Relaxed crystal structures

Nb3Mo3Al2 (R32), relaxed in r2SCAN+rVV10:
{"group": "R32", "cell": {"a": 7.156, "c": 8.723}, "sites": [["Al", "6c", 0, 0, 0.2475], ["Mo", "9d", 0.7493, 0, 0], ["Nb", "9e", 0.2527, 0, 0.5]]}

Ti3Mo3Ge2 (R32), relaxed in r2SCAN+rVV10:
{"group": "R32", "cell": {"a": 7.01, "c": 8.562}, "sites": [["Ge", "6c", 0, 0, 0.2529], ["Mo", "9d", 0.7511, 0, 0], ["Ti", "9e", 0.2602, 0, 0.5]]}

Ti3Mo3Al2 (R32), relaxed in r2SCAN+rVV10:
{"group": "R32", "cell": {"a": 7.083, "c": 8.607}, "sites": [["Al", "6c", 0, 0, 0.247], ["Mo", "9d", 0.7479, 0, 0], ["Ti", "9e", 0.2619, 0, 0.5]]}

Ti2Mo3Si3 (I4/m), relaxed in r2SCAN+rVV10:
{"group": "I4/m", "cell": {"a": 9.683, "c": 4.92}, "sites": [["Mo", "4d", 0, 0.5, 0.25], ["Mo", "8h", 0.0752, 0.221, 0], ["Ti", "8h", 0.5768, 0.2752, 0], ["Si", "4e", 0, 0, 0.2469], ["Si", "8h", 0.1653, 0.6669, 0]]}

Sc2Mo3Si3 (I4/m), relaxed in r2SCAN+rVV10:
{"group": "I4/m", "cell": {"a": 9.944, "c": 5.053}, "sites": [["Mo", "4d", 0, 0.5, 0.25], ["Mo", "8h", 0.0739, 0.2132, 0], ["Sc", "8h", 0.5815, 0.2722, 0], ["Si", "4e", 0, 0, 0.244], ["Si", "8h", 0.1548, 0.6649, 0]]}

Ti2Mo3Si3 (Fmm2), relaxed in r2SCAN+rVV10:
{"group": "Fmm2", "cell": {"a": 4.915, "b": 13.751, "c": 13.646}, "sites": [["Ti", "8c", 0, 0.3257, 0.1495], ["Ti", "8c", 0, 0.3976, 0.926], ["Mo", "8c", 0, 0.1794, 0.8487], ["Mo", "8c", 0, 0.1037, 0.0741], ["Mo", "8d", 0.249, 0, 0.2502], ["Si", "8b", 0.25, 0.25, -0.0015], ["Si", "4a", 0, 0, 0.9157], ["Si", "4a", 0, 0, 0.5827], ["Si", "8c", 0, 0.1663, 0.2492]]}

Ti2Mo3Ge3 (Fmm2), relaxed in r2SCAN+rVV10:
{"group": "Fmm2", "cell": {"a": 4.993, "b": 13.968, "c": 13.871}, "sites": [["Ti", "8c", 0, 0.3287, 0.1495], ["Ti", "8c", 0, 0.3979, 0.9217], ["Mo", "8c", 0, 0.1764, 0.8457], ["Mo", "8c", 0, 0.0999, 0.0748], ["Mo", "8d", 0.2488, 0, 0.2477], ["Ge", "8b", 0.25, 0.25, -0.0019], ["Ge", "4a", 0, 0, 0.9141], ["Ge", "4a", 0, 0, 0.578], ["Ge", "8c", 0, 0.1679, 0.2473]]}

V2Mo3Si3 (Fmm2), relaxed in r2SCAN+rVV10:
{"group": "Fmm2", "cell": {"a": 4.852, "b": 13.459, "c": 13.398}, "sites": [["V", "8c", 0, 0.3254, 0.149], ["V", "8c", 0, 0.4011, 0.9265], ["Mo", "8c", 0, 0.1764, 0.8488], ["Mo", "8c", 0, 0.1029, 0.0756], ["Mo", "8d", 0.2498, 0, 0.2512], ["Si", "8b", 0.25, 0.25, -0.0002], ["Si", "4a", 0, 0, 0.9197], ["Si", "4a", 0, 0, 0.5809], ["Si", "8c", 0, 0.1688, 0.2507]]}

Ti2Mo3Si3 (P1), relaxed in r2SCAN+rVV10:
{"group": "P1", "cell": {"a": 7.26, "b": 7.292, "c": 4.878, "alpha": 70.39, "beta": 70.49, "gamma": 83.59}, "sites": [["Ti", "1a", 0.299, 0.147, 0.777], ["Ti", "1a", 0.8564, 0.2945, 0.9213], ["Ti", "1a", 0.3008, 0.8478, 0.4244], ["Ti", "1a", 0.5007, 0.496, 0.2516], ["Mo", "1a", 0.6986, 0.8526, 0.221], ["Mo", "1a", 0.1527, 0.7041, 0.073], ["Mo", "1a", 0.1487, 0.284, 0.2838], ["Mo", "1a", 0.7001, 0.1441, 0.5725], ["Mo", "1a", 0.8558, 0.6995, 0.723], ["Mo", "1a", 0.5024, 0.497, 0.7497], ["Si", "1a", -0.0019, -0.0053, 0.2526], ["Si", "1a", -0.0009, -0.0052, 0.7522], ["Si", "1a", 0.8379, 0.4977, 0.331], ["Si", "1a", 0.1676, 0.4988, 0.6664], ["Si", "1a", 0.5025, 0.8276, 0.8347], ["Si", "1a", 0.503, 0.1667, 0.165]]}

Ti2Mo3Si3 (Cmcm), relaxed in r2SCAN+rVV10:
{"group": "Cmcm", "cell": {"a": 12.54, "b": 7.438, "c": 5.055}, "sites": [["Mo", "8e", 0.329, 0, 0], ["Mo", "4c", 0, 0.2562, 0.25], ["Ti", "8g", 0.1167, 0.8802, 0.25], ["Si", "4c", 0, 0.5983, 0.25], ["Si", "8g", 0.3047, 0.6991, 0.25]]}
